Relaxed structures from a DFT study of In on Sn's site in free-standing monolayer 1T-SnS2

They can include metastable forms and reference structures, such as a clean host or a free molecule. Learned potentials proposed many of the starting structures, and made any amorphous part.

A slab (InS72Sn35, charge +2, net moment 1 μB), relaxed in r2SCAN+rVV10:
108
Lattice="21.931 0 0 -10.9655 18.9928 0 0 0 19" pbc="T T F"
S 0.976 1.327 7.55
S 20.941 1.324 7.557
S 3.635 4.187 7.948
S 18.291 4.188 7.946
S -0.003 4.476 7.929
S 9.121 1.044 8.035
S 12.806 1.044 8.035
S 7.301 4.204 7.996
S 10.963 4.221 8.013
S 14.625 4.205 7.994
S 5.484 7.397 8.012
S 9.138 7.405 8.034
S 12.788 7.406 8.034
S 16.442 7.398 8.011
S -1.84 7.457 8.02
S 1.837 7.456 8.02
S -3.679 10.591 8.06
S -0.002 10.578 8.058
S 3.674 10.59 8.06
S 7.327 10.589 8.096
S 10.963 10.603 8.127
S 14.6 10.589 8.096
S -1.843 13.73 8.083
S 1.839 13.73 8.083
S -5.526 13.761 8.141
S 5.522 13.76 8.141
S -3.703 16.874 8.139
S -0.002 16.873 8.065
S 3.699 16.874 8.138
S 5.384 0.953 8.169
S 16.543 0.954 8.166
S 9.162 13.805 8.255
S 12.765 13.805 8.255
S -7.397 16.979 8.34
S 7.393 16.979 8.338
S 10.964 17.065 8.561
Sn 5.48 3.161 9.442
Sn 16.446 3.162 9.44
Sn -1.761 3.288 9.358
Sn 1.754 3.287 9.358
Sn 10.964 0 9.505
Sn 9.139 3.174 9.483
Sn 12.788 3.174 9.482
Sn 7.309 6.329 9.472
Sn 10.963 6.332 9.488
Sn 14.617 6.329 9.471
Sn -3.658 6.368 9.455
Sn 3.654 6.367 9.457
Sn -0.002 6.454 9.504
Sn -1.844 9.538 9.518
Sn 1.84 9.538 9.518
Sn 5.485 9.503 9.524
Sn 16.441 9.503 9.523
Sn -0.002 12.67 9.537
Sn 7.369 0 9.56
Sn 14.559 -0.001 9.559
Sn 9.137 9.488 9.55
Sn 12.79 9.489 9.55
Sn 7.309 12.648 9.625
Sn 14.618 12.648 9.625
Sn -3.656 12.661 9.561
Sn 3.652 12.661 9.561
Sn -1.816 15.82 9.557
Sn 1.812 15.82 9.556
Sn 10.963 12.646 9.682
Sn -5.448 15.783 9.67
Sn 5.444 15.783 9.669
Sn 9.133 15.799 9.85
Sn 12.794 15.798 9.851
Sn -7.106 18.862 9.954
Sn 7.102 18.864 9.95
In 10.964 18.797 10.424
S 3.496 2.132 10.881
S 18.43 2.132 10.88
S -0.002 2.233 10.904
S 5.443 5.244 10.911
S 16.484 5.245 10.91
S -1.832 5.279 10.911
S 1.827 5.278 10.912
S 9.122 5.267 10.946
S 12.804 5.267 10.945
S 7.283 2.129 10.964
S 10.964 2.117 10.952
S 14.644 2.129 10.962
S -3.657 8.43 10.969
S 3.652 8.43 10.97
S 7.292 8.407 10.978
S 10.963 8.411 10.996
S 14.635 8.408 10.978
S -0.002 8.478 10.995
S -5.465 11.583 11.035
S -1.824 11.608 11.011
S 1.82 11.608 11.011
S 5.461 11.583 11.035
S -0.002 14.769 11.022
S -1.791 17.947 11.012
S 1.787 17.947 11.011
S 9.119 11.567 11.086
S 12.808 11.568 11.086
S -3.61 14.746 11.069
S 3.606 14.746 11.068
S -7.244 14.726 11.17
S 7.24 14.726 11.169
S -5.289 17.887 11.23
S 5.286 17.888 11.228
S 10.963 14.718 11.275
S -8.918 17.869 11.45
S 8.914 17.87 11.448

A slab (InS72Sn35, net moment 1 μB), relaxed in r2SCAN+rVV10:
108
Lattice="21.931 0 0 -10.9655 18.9928 0 0 0 19" pbc="T T F"
S 1.85 1.082 7.988
S 5.504 1.061 7.984
S 9.155 1.055 8.011
S 12.808 1.051 8.044
S -0.02 4.23 8.026
S 3.659 4.238 8.004
S 7.319 4.226 8.007
S 10.978 4.219 8.025
S -1.833 7.387 8.04
S 1.823 7.395 8.024
S 5.485 7.397 8.019
S 9.143 7.391 8.022
S 12.801 7.384 8.031
S 16.452 7.38 8.039
S -3.655 10.548 8.031
S 14.623 10.544 8.024
S -0.001 10.554 8.036
S 3.652 10.558 8.038
S 7.308 10.559 8.036
S 10.965 10.554 8.032
S -5.482 13.708 8.011
S -1.824 13.714 8.026
S 1.828 13.718 8.045
S 12.79 13.702 8.016
S 10.943 16.83 8.023
S -7.311 16.872 7.983
S -3.646 16.88 8.003
S 0.008 16.881 8.034
S 16.459 1.049 8.08
S 20.034 1.083 8.052
S 14.634 4.213 8.052
S 18.274 4.215 8.062
S 5.477 13.72 8.054
S 9.127 13.721 8.054
S 3.657 16.881 8.062
S 7.296 16.886 8.073
Sn 3.643 0.014 9.423
In 0 -0.001 9.502
Sn 7.31 0.006 9.46
Sn 10.966 0 9.496
Sn -1.815 3.16 9.54
Sn 1.826 3.152 9.46
Sn 5.48 3.168 9.463
Sn 9.138 3.167 9.479
Sn 12.796 3.164 9.506
Sn 16.456 3.159 9.542
Sn -3.651 6.332 9.515
Sn 0.005 6.326 9.493
Sn 3.658 6.33 9.479
Sn 7.311 6.332 9.479
Sn 10.966 6.331 9.488
Sn 14.623 6.329 9.508
Sn -5.483 9.497 9.498
Sn -1.826 9.496 9.5
Sn 1.829 9.495 9.501
Sn 5.483 9.496 9.497
Sn 9.137 9.498 9.494
Sn 12.791 9.497 9.496
Sn -3.657 12.664 9.486
Sn -0.001 12.662 9.505
Sn 3.655 12.661 9.515
Sn 7.308 12.663 9.516
Sn 10.96 12.667 9.505
Sn 14.617 12.661 9.481
Sn -5.491 15.835 9.454
Sn -1.831 15.829 9.486
Sn 1.827 15.825 9.514
Sn 5.485 15.824 9.533
Sn 9.138 15.841 9.539
Sn 12.78 15.833 9.462
Sn 3.656 18.986 9.533
Sn 7.323 18.979 9.578
S 3.671 2.108 10.924
S 7.31 2.111 10.932
S 1.839 5.273 10.944
S 5.489 5.273 10.941
S 9.138 5.275 10.948
S -7.307 14.778 10.936
S -3.668 14.78 10.942
S -5.49 17.944 10.917
S -1.841 17.942 10.948
S 10.958 2.112 10.958
S 14.611 2.112 10.991
S 18.275 2.122 11.017
S 0.022 2.163 10.979
S -1.825 5.293 10.983
S 12.789 5.278 10.967
S 16.446 5.286 10.985
S -3.657 8.45 10.972
S 0.001 8.44 10.964
S 3.658 8.434 10.959
S 7.313 8.435 10.956
S 10.966 8.438 10.959
S 14.621 8.445 10.964
S -5.486 11.613 10.957
S -1.835 11.61 10.963
S 1.822 11.603 10.972
S 5.48 11.595 10.976
S 9.141 11.597 10.972
S 12.798 11.605 10.957
S -0.012 14.774 10.967
S 3.645 14.766 10.987
S 7.304 14.753 10.993
S 10.984 14.763 10.973
S -9.068 17.911 10.951
S 1.81 17.937 10.981
S 5.46 17.931 11.012
S 9.114 17.911 11.013

A slab (InS72Sn35, net moment 1 μB), relaxed in r2SCAN+rVV10:
108
Lattice="21.931 0 0 -10.9655 18.9928 0 0 0 19" pbc="T T F"
S 1.638 0.289 7.798
S 11.541 17.452 7.8
S 7.28 4.216 7.95
S 5.445 1.017 7.953
S 9.137 1.036 7.981
S 12.806 1.055 8.033
S 3.556 4.183 8.048
S 10.971 4.222 7.985
S 1.803 7.362 8.039
S 5.462 7.369 7.964
S 9.133 7.391 7.96
S 12.795 7.384 7.987
S 16.452 7.376 8.033
S -3.644 10.529 8.016
S 0.008 10.545 8.021
S 3.64 10.562 7.997
S 7.316 10.582 7.969
S 10.954 10.585 7.956
S 14.634 10.564 7.984
S -5.42 13.675 8.012
S -1.803 13.702 8.026
S 1.839 13.713 8.025
S 5.492 13.75 8.05
S 12.802 13.771 7.959
S -7.091 16.759 7.955
S -3.586 16.848 8.01
S 0.028 16.883 8.017
S 16.472 1.042 8.127
S 14.628 4.217 8.051
S 18.295 4.205 8.125
S -1.828 7.35 8.051
S 9.119 13.832 8.068
S 3.689 16.899 8.056
S -0.005 4.171 8.153
S 7.363 16.905 8.17
S 20.125 1.039 8.28
Sn 5.461 3.142 9.402
Sn 9.122 3.164 9.433
Sn 7.305 6.324 9.422
Sn 10.956 6.337 9.438
Sn 5.481 9.495 9.438
Sn 9.14 9.503 9.427
Sn 12.786 9.511 9.437
Sn -7.285 12.662 9.445
Sn 10.975 12.694 9.411
Sn -9.003 15.873 9.406
Sn -7.277 18.859 9.409
Sn -3.641 18.972 9.441
Sn 10.967 0.002 9.479
Sn 14.61 0.014 9.54
Sn 12.779 3.174 9.489
Sn 14.606 6.339 9.49
Sn 18.259 6.333 9.537
Sn -0.027 6.354 9.542
Sn 3.667 6.352 9.465
Sn -1.827 9.489 9.496
Sn 1.829 9.498 9.482
Sn 16.447 9.494 9.481
Sn -3.628 12.63 9.492
Sn 7.294 12.637 9.478
Sn 0.012 12.653 9.489
Sn 3.652 12.657 9.488
Sn -5.386 15.773 9.511
Sn -1.787 15.819 9.491
Sn 1.832 15.829 9.499
Sn 16.433 3.175 9.576
Sn 5.445 15.837 9.554
Sn 18.266 0.026 9.661
Sn 20.078 3.162 9.656
Sn 1.789 3.328 9.76
Sn 8.966 15.772 9.789
In 21.871 0.033 9.945
S 3.629 1.993 10.86
S 7.27 2.099 10.886
S 10.938 2.117 10.931
S 5.473 5.252 10.894
S 9.119 5.286 10.896
S 12.759 5.296 10.939
S 3.671 8.444 10.931
S 7.318 8.435 10.89
S 10.948 8.453 10.899
S 14.6 8.462 10.933
S -5.485 11.598 10.943
S 5.483 11.586 10.937
S 9.155 11.628 10.902
S 12.782 11.65 10.892
S -7.292 14.741 10.928
S 11.05 14.862 10.863
S -5.443 17.936 10.927
S -1.821 17.944 10.941
S 14.571 2.119 11.004
S -1.838 5.324 11.039
S 16.416 5.315 11.004
S -3.669 8.45 10.971
S 0.011 8.459 10.979
S -1.811 11.6 10.964
S 1.835 11.599 10.956
S -3.596 14.737 10.979
S 0.012 14.759 10.965
S 3.64 14.751 10.986
S -9.001 17.861 11.006
S 1.812 17.944 10.972
S 5.436 17.924 11.044
S 18.236 2.135 11.123
S 1.861 5.409 11.074
S 7.201 14.67 11.095
S 0.014 2.225 11.196
S 9.044 17.865 11.202

A slab (InS72Sn35, charge +1), relaxed in r2SCAN+rVV10:
108
Lattice="21.931 0 0 -10.9655 18.9928 0 0 0 19" pbc="T T F"
S 1.632 0.281 7.791
S 11.539 17.443 7.791
S 5.444 1.029 7.969
S 9.14 1.046 8.007
S 7.286 4.214 7.977
S 10.968 4.216 8.012
S 5.462 7.377 7.998
S 9.132 7.389 7.983
S 12.799 7.386 8.011
S -3.634 10.522 8.049
S 3.644 10.557 8.033
S 7.307 10.573 7.996
S 10.959 10.575 7.974
S 14.63 10.554 8.006
S -5.416 13.673 8.026
S 12.797 13.765 7.966
S -7.083 16.752 7.956
S -3.583 16.847 8.027
S 0.036 16.879 8.048
S 12.806 1.055 8.064
S 3.53 4.171 8.105
S 14.638 4.21 8.082
S -1.824 7.352 8.089
S 1.802 7.363 8.084
S 16.456 7.374 8.065
S 0.003 10.539 8.061
S -1.802 13.702 8.056
S 1.839 13.72 8.059
S 5.489 13.751 8.081
S 9.117 13.85 8.102
S 3.686 16.896 8.087
S 16.474 1.05 8.158
S 0.037 4.148 8.212
S 18.294 4.201 8.159
S 7.392 16.888 8.209
S 20.12 1.046 8.303
Sn 5.465 3.143 9.428
Sn 7.309 6.325 9.449
Sn 9.142 9.501 9.447
Sn 10.976 12.689 9.424
Sn -9.003 15.872 9.397
Sn -7.281 18.854 9.4
Sn 10.967 0.002 9.509
Sn 9.126 3.164 9.458
Sn 12.78 3.173 9.518
Sn 10.958 6.335 9.461
Sn 14.607 6.338 9.518
Sn 3.67 6.363 9.509
Sn -1.83 9.493 9.534
Sn 1.827 9.504 9.523
Sn 5.481 9.497 9.468
Sn 12.788 9.508 9.456
Sn 16.447 9.494 9.509
Sn -3.63 12.631 9.517
Sn 7.289 12.632 9.506
Sn -7.284 12.66 9.458
Sn 0.008 12.657 9.524
Sn 3.648 12.658 9.521
Sn -5.387 15.772 9.518
Sn -1.788 15.821 9.517
Sn 1.829 15.83 9.532
Sn -3.64 18.971 9.46
Sn 14.609 0.014 9.57
Sn 16.433 3.174 9.607
Sn 18.257 6.334 9.572
Sn -0.028 6.365 9.589
Sn 5.439 15.834 9.586
Sn 18.266 0.026 9.687
Sn 20.077 3.161 9.688
Sn 1.795 3.365 9.837
Sn 8.948 15.756 9.834
In 21.884 0.026 9.934
S 3.6 1.997 10.869
S 7.274 2.103 10.907
S 5.476 5.248 10.924
S 9.117 5.277 10.919
S 7.312 8.441 10.913
S 10.954 8.459 10.918
S 9.158 11.627 10.92
S 12.78 11.643 10.904
S -7.296 14.746 10.93
S 11.036 14.877 10.865
S -5.453 17.937 10.932
S 10.931 2.121 10.959
S 14.58 2.124 11.034
S 12.76 5.295 10.965
S 16.416 5.304 11.035
S -3.664 8.454 11.004
S 0.001 8.47 11.019
S 3.679 8.457 10.968
S 14.593 8.466 10.958
S -5.489 11.6 10.965
S -1.817 11.6 10.997
S 1.835 11.603 10.993
S 5.481 11.578 10.966
S -3.614 14.748 10.996
S 0.012 14.767 10.997
S 3.631 14.757 11.017
S -8.995 17.855 11.003
S -1.824 17.945 10.965
S 1.812 17.939 11.003
S -1.834 5.317 11.074
S 1.861 5.431 11.139
S 7.192 14.665 11.135
S 5.444 17.922 11.071
S 18.232 2.135 11.151
S 0.034 2.221 11.209
S 9.058 17.851 11.208

A slab (InS72Sn35, charge +1), relaxed in r2SCAN+rVV10:
108
Lattice="21.931 0 0 -10.9655 18.9928 0 0 0 19" pbc="T T F"
S 16.314 1.158 7.811
S 5.453 13.695 7.833
S 9.181 13.676 7.819
S 7.288 16.935 7.789
S 12.762 1.072 7.938
S 9.139 7.359 7.95
S 10.994 10.429 7.852
S 3.633 10.528 7.945
S 7.314 10.516 7.893
S 1.801 13.706 7.945
S 3.63 16.899 7.886
S 1.892 1.088 8.024
S 5.525 1.068 7.989
S 9.147 1.059 7.971
S 3.652 4.229 8.016
S 7.316 4.223 7.977
S 10.968 4.227 7.971
S 18.296 4.21 8.048
S 14.615 4.257 7.995
S 1.807 7.37 8.014
S 5.477 7.375 7.969
S 12.814 7.382 8.004
S -0.022 10.539 8.016
S -1.849 13.705 8.018
S -7.299 16.869 8.042
S -3.65 16.871 8.004
S -0.008 16.88 7.964
S 11.043 16.861 7.991
S 20.139 0.961 8.1
S -0.013 4.194 8.052
S -1.834 7.38 8.052
S 16.451 7.395 8.059
S -3.668 10.553 8.06
S 14.618 10.579 8.062
S -5.507 13.718 8.068
S 12.757 13.808 8.122
Sn 18.084 0.132 9.128
Sn 9.088 15.826 9.125
Sn 10.966 12.473 9.196
Sn 7.278 12.636 9.29
Sn 5.457 15.805 9.282
Sn 10.962 0.001 9.429
Sn 14.573 0.007 9.363
Sn 9.139 3.168 9.443
Sn 12.782 3.174 9.437
Sn 7.306 6.325 9.437
Sn 10.965 6.322 9.444
Sn 5.464 9.481 9.403
Sn 9.119 9.456 9.383
Sn 3.637 12.646 9.374
Sn 1.815 15.816 9.398
Sn 7.34 0.007 9.455
Sn 3.718 0.05 9.466
Sn -1.801 3.137 9.548
Sn 1.838 3.142 9.513
Sn 5.496 3.184 9.463
Sn 16.428 3.219 9.457
Sn -3.644 6.331 9.522
Sn -0.001 6.312 9.51
Sn 3.651 6.322 9.467
Sn 14.62 6.338 9.501
Sn -5.475 9.502 9.533
Sn -1.828 9.491 9.518
Sn 1.816 9.482 9.462
Sn 12.816 9.465 9.474
Sn -3.659 12.665 9.521
Sn -0.01 12.654 9.464
Sn -5.467 15.85 9.511
Sn -1.826 15.827 9.462
Sn -7.309 12.681 9.559
Sn -9.095 15.956 9.605
In -10.823 18.97 9.581
S 7.348 14.769 10.675
S 5.596 17.932 10.736
S 5.506 11.627 10.823
S 9.17 11.679 10.769
S 3.698 14.783 10.819
S 18.228 2.008 10.872
S 7.341 2.126 10.92
S 10.982 2.109 10.903
S 14.628 2.079 10.872
S 5.51 5.305 10.928
S 9.145 5.289 10.908
S 12.782 5.27 10.931
S 3.67 8.454 10.912
S 7.319 8.479 10.88
S 10.942 8.464 10.89
S 1.853 11.619 10.9
S 12.685 11.645 10.903
S 0.027 14.778 10.91
S -1.783 17.942 10.919
S 1.874 17.928 10.87
S -5.409 17.966 10.942
S -0.008 2.118 11.015
S 3.718 2.151 10.961
S -1.841 5.267 10.99
S 1.839 5.276 10.959
S 16.437 5.266 10.973
S -3.657 8.44 10.994
S 0.01 8.44 10.964
S 14.601 8.449 10.981
S -5.493 11.607 11.006
S -1.817 11.612 10.969
S -7.316 14.779 11.015
S -3.641 14.782 10.966
S -8.912 18.021 11.039
S 10.834 15.363 11.207
S 9.708 17.159 11.211

A slab (InS72Sn35, charge +1), relaxed in r2SCAN+rVV10:
108
Lattice="21.931 0 0 -10.9655 18.9928 0 0 0 19" pbc="T T F"
S 5.645 1.144 7.603
S 12.781 13.585 7.643
S 1.902 1.082 7.73
S 7.35 4.247 7.747
S -0.013 4.26 7.736
S 3.681 4.252 7.735
S 1.821 7.417 7.742
S 10.952 10.5 7.742
S 14.627 10.52 7.742
S 12.832 1.046 7.821
S 9.196 1.062 7.762
S 11.001 4.21 7.78
S 14.653 4.196 7.818
S 18.283 4.207 7.828
S -1.842 7.411 7.763
S 5.494 7.392 7.752
S 9.15 7.367 7.763
S 12.808 7.355 7.767
S 16.454 7.373 7.778
S 7.3 10.526 7.753
S -3.674 10.574 7.767
S -0.019 10.579 7.765
S 3.639 10.563 7.757
S -5.517 13.741 7.757
S -1.852 13.741 7.776
S 1.81 13.735 7.788
S 5.456 13.72 7.781
S 9.109 13.686 7.766
S -7.414 16.929 7.79
S -3.674 16.901 7.759
S 0.001 16.893 7.8
S 3.666 16.889 7.839
S 16.472 1.04 7.875
S 20.064 1.03 7.9
S 7.314 16.888 7.891
S 10.936 16.871 7.891
Sn 3.868 0.168 8.94
Sn 12.708 15.594 9.036
Sn 7.378 0.02 9.2
In 0.082 0.165 9.181
Sn 5.525 3.239 9.197
Sn 9.172 3.177 9.232
Sn 1.837 3.265 9.204
Sn 7.324 6.341 9.235
Sn 10.981 6.317 9.244
Sn -0.001 6.366 9.214
Sn 3.659 6.38 9.209
Sn -1.836 9.516 9.231
Sn 1.816 9.515 9.223
Sn 5.465 9.494 9.223
Sn 9.125 9.457 9.231
Sn 12.797 9.458 9.217
Sn 16.449 9.488 9.231
Sn 7.265 12.609 9.227
Sn 10.916 12.564 9.212
Sn 14.616 12.613 9.195
Sn -3.668 12.674 9.235
Sn -0.014 12.672 9.245
Sn 3.635 12.656 9.243
Sn -5.504 15.842 9.216
Sn -1.834 15.833 9.246
Sn 10.995 0.004 9.267
Sn -1.805 3.213 9.297
Sn 12.818 3.16 9.277
Sn 16.469 3.168 9.324
Sn -3.65 6.348 9.253
Sn 14.636 6.318 9.256
Sn 9.099 15.716 9.291
Sn 1.822 15.824 9.275
Sn 5.468 15.795 9.303
Sn 3.666 18.985 9.322
Sn 18.26 0.018 9.366
S 3.678 2.07 10.606
S -7.414 14.842 10.629
S -5.57 18.006 10.603
S 7.305 2.114 10.661
S 10.966 2.11 10.727
S 0.082 2.323 10.708
S -1.82 5.342 10.72
S 1.871 5.343 10.679
S 5.484 5.284 10.69
S 9.144 5.27 10.705
S 12.802 5.275 10.726
S 16.462 5.296 10.746
S 7.3 8.428 10.7
S 10.971 8.429 10.697
S 14.624 8.443 10.702
S -3.663 8.475 10.708
S -0.003 8.464 10.692
S 3.653 8.458 10.691
S -5.511 11.637 10.693
S -1.851 11.628 10.705
S 1.809 11.61 10.707
S 5.458 11.57 10.704
S 9.115 11.552 10.697
S 12.793 11.584 10.662
S 7.259 14.643 10.743
S 3.631 14.749 10.744
S 11.014 14.655 10.678
S -3.706 14.803 10.699
S -0.03 14.777 10.724
S -1.852 17.945 10.713
S 14.629 2.108 10.776
S 18.314 2.133 10.808
S 1.817 17.928 10.76
S 5.486 17.898 10.808
S 8.938 17.569 11.065
S 10.899 18.026 11.397

A slab (InS72Sn35, charge +2, net moment 1 μB), relaxed in HSE06:
108
Lattice="21.9573 0 0 -10.9787 19.0156 0 0 0 19" pbc="T T F"
S 0.976 1.358 7.496
S 20.98 1.365 7.489
S 3.657 4.189 7.932
S 18.299 4.19 7.931
S 0 4.499 7.887
S 7.322 4.203 8.014
S 10.978 4.22 8.043
S 14.635 4.203 8.013
S 5.503 7.414 8.028
S 16.454 7.415 8.027
S -1.848 7.479 8.016
S 1.848 7.479 8.016
S 9.14 1.031 8.085
S 12.817 1.031 8.084
S 9.154 7.42 8.066
S 12.802 7.42 8.066
S -3.687 10.614 8.102
S 0 10.602 8.093
S 3.687 10.614 8.102
S -0.001 16.883 8.138
S 5.411 0.928 8.215
S 16.545 0.929 8.212
S 7.342 10.611 8.152
S 10.978 10.626 8.189
S 14.615 10.612 8.152
S -1.846 13.748 8.152
S 1.845 13.748 8.152
S -5.533 13.778 8.22
S 5.533 13.778 8.219
S -3.707 16.882 8.216
S 3.706 16.881 8.215
S 9.176 13.826 8.344
S 12.782 13.827 8.345
S -7.401 16.992 8.425
S 7.4 16.991 8.422
S 10.98 17.083 8.655
Sn -1.755 3.298 9.289
Sn 1.753 3.299 9.291
Sn 5.492 3.154 9.432
Sn 16.465 3.154 9.431
Sn -3.662 6.373 9.433
Sn 3.661 6.372 9.433
Sn 9.153 3.173 9.499
Sn 12.804 3.173 9.499
Sn 7.32 6.331 9.474
Sn 10.978 6.336 9.5
Sn 14.637 6.331 9.474
Sn 0 6.465 9.465
Sn -1.845 9.547 9.524
Sn 1.845 9.547 9.524
Sn 5.495 9.511 9.546
Sn 16.462 9.511 9.546
Sn 0 19.012 9.549
Sn 9.15 9.496 9.584
Sn 12.807 9.496 9.584
Sn -3.658 12.672 9.611
Sn 0 12.681 9.581
Sn 3.658 12.671 9.61
Sn -1.815 15.835 9.618
Sn 1.815 15.835 9.617
Sn -3.592 19.013 9.602
Sn 3.591 19.013 9.6
Sn 7.319 12.66 9.688
Sn 10.978 12.658 9.75
Sn 14.638 12.66 9.688
Sn -5.448 15.796 9.741
Sn 5.448 15.796 9.739
Sn 9.144 15.818 9.932
Sn 12.813 15.818 9.933
Sn -7.099 18.875 10.009
Sn 7.099 18.875 10.005
In 10.98 18.81 10.511
S 3.478 2.137 10.836
S 18.478 2.136 10.834
S -0.001 2.242 10.831
S 5.441 5.241 10.881
S 16.515 5.241 10.88
S -1.828 5.274 10.852
S 1.827 5.274 10.854
S 9.132 5.272 10.939
S 12.825 5.272 10.939
S 7.29 2.139 10.967
S 10.979 2.126 10.964
S 14.668 2.139 10.966
S -3.655 8.423 10.954
S 3.654 8.422 10.954
S 7.298 8.403 10.981
S 10.979 8.409 11.006
S 14.659 8.403 10.98
S 0 8.468 10.97
S -1.823 11.601 11.03
S 1.822 11.601 11.03
S -1.79 17.97 11.047
S 1.79 17.971 11.047
S -5.466 11.581 11.064
S 5.466 11.581 11.064
S 9.13 11.566 11.125
S 12.827 11.566 11.125
S -3.607 14.753 11.116
S 0 14.776 11.064
S 3.608 14.753 11.115
S -7.246 14.738 11.226
S 7.246 14.739 11.224
S 10.978 14.728 11.335
S -5.284 17.911 11.277
S 5.285 17.911 11.274
S -8.918 17.89 11.511
S 8.919 17.891 11.507

A slab (InS72Sn35, charge +1), relaxed in HSE06:
108
Lattice="21.9573 0 0 -10.9787 19.0156 0 0 0 19" pbc="T T F"
S 1.639 0.269 7.792
S 11.567 17.463 7.793
S -7.092 16.771 7.941
S 5.445 1.038 7.969
S 9.151 1.053 8.005
S 7.289 4.226 7.986
S 10.98 4.224 8.019
S 5.465 7.393 8.018
S 9.138 7.402 7.998
S 12.811 7.396 8.02
S -3.641 10.531 8.045
S 7.309 10.587 8.02
S 10.964 10.591 7.989
S 14.641 10.565 8.007
S -5.428 13.687 8.014
S -1.804 13.719 8.045
S 12.802 13.781 7.972
S -3.588 16.872 8.013
S 0.039 16.903 8.045
S 12.826 1.058 8.075
S 3.527 4.194 8.132
S 14.658 4.215 8.097
S -1.827 7.359 8.105
S 1.801 7.373 8.108
S 16.475 7.379 8.075
S 0.003 10.551 8.067
S 3.647 10.572 8.053
S 1.844 13.738 8.068
S 5.494 13.77 8.111
S 9.109 13.864 8.136
S 3.693 16.918 8.107
S 16.497 1.05 8.186
S 0.041 4.158 8.246
S 18.318 4.204 8.185
S 7.398 16.9 8.249
S 20.143 1.047 8.334
Sn 5.467 3.152 9.421
Sn 9.133 3.17 9.445
Sn 7.315 6.335 9.448
Sn 12.8 9.521 9.447
Sn -7.296 12.676 9.437
Sn 10.983 12.705 9.424
Sn -9.009 15.894 9.377
Sn -7.291 18.871 9.375
Sn -3.647 18.996 9.435
Sn 10.978 0.005 9.494
Sn 12.793 3.179 9.513
Sn 10.969 6.344 9.454
Sn 14.622 6.348 9.513
Sn 3.676 6.379 9.517
Sn -1.836 9.508 9.523
Sn 1.825 9.52 9.523
Sn 5.484 9.511 9.476
Sn 9.15 9.513 9.451
Sn 16.464 9.506 9.495
Sn -3.638 12.648 9.489
Sn 7.292 12.642 9.521
Sn 0.004 12.675 9.506
Sn 3.647 12.675 9.525
Sn -5.395 15.792 9.488
Sn -1.794 15.842 9.489
Sn 1.826 15.852 9.524
Sn 14.624 0.016 9.576
Sn 16.45 3.18 9.616
Sn 18.277 6.343 9.575
Sn -0.032 6.381 9.599
Sn 5.437 15.853 9.602
Sn 18.288 0.025 9.705
Sn 20.101 3.165 9.704
In 21.917 0.022 9.943
Sn 1.797 3.392 9.865
Sn 8.939 15.762 9.869
S 3.598 1.995 10.839
S 11.05 14.902 10.842
S 7.279 2.104 10.876
S 10.939 2.124 10.931
S 5.483 5.256 10.91
S 9.127 5.282 10.896
S 12.772 5.303 10.943
S 7.319 8.451 10.902
S 10.967 8.47 10.898
S 14.609 8.48 10.932
S -5.496 11.618 10.928
S 9.168 11.639 10.914
S 12.796 11.66 10.878
S -7.301 14.765 10.892
S -5.459 17.956 10.891
S -1.831 17.967 10.926
S 14.591 2.129 11.021
S 16.431 5.315 11.02
S -3.673 8.471 10.98
S -0.007 8.491 11.005
S 3.678 8.474 10.96
S -1.828 11.621 10.962
S 1.826 11.622 10.973
S 5.478 11.592 10.962
S -3.622 14.768 10.951
S 0 14.788 10.963
S 3.621 14.776 11.007
S -8.994 17.87 10.977
S 1.806 17.961 10.981
S 18.25 2.141 11.149
S -1.839 5.328 11.067
S 1.861 5.456 11.146
S 5.445 17.945 11.069
S 0.037 2.225 11.206
S 7.183 14.675 11.15
S 9.07 17.872 11.208
